Relaxed structures from a DFT study of the gas-phase ligand exchange IrF6 + AlI3 → IrF5I + AlFI2

They can include metastable forms and fragments. Learned potentials proposed many of the starting structures.

A free molecule (5 F, 1 I and 1 Ir atoms, quartet), relaxed in ωB97X-D3(BJ):
7
pbc="F F F"
Ir -0.054 -0.037 -0.07
F -1.11 -0.744 -1.429
F -1.626 0.662 0.707
F -0.242 -1.572 0.931
F 0.179 1.529 -1.012
F 1.454 -0.78 -0.928
I 1.398 0.942 1.801

A free molecule (5 F, 1 I and 1 Ir atoms, doublet), relaxed in ωB97X-D3(BJ):
7
pbc="F F F"
Ir -0.069 -0.046 -0.089
F -1.123 -0.748 -1.449
F -1.533 0.684 0.756
F -0.299 -1.647 0.898
F 0.141 1.543 -1.099
F 1.467 -0.729 -0.842
I 1.416 0.943 1.826
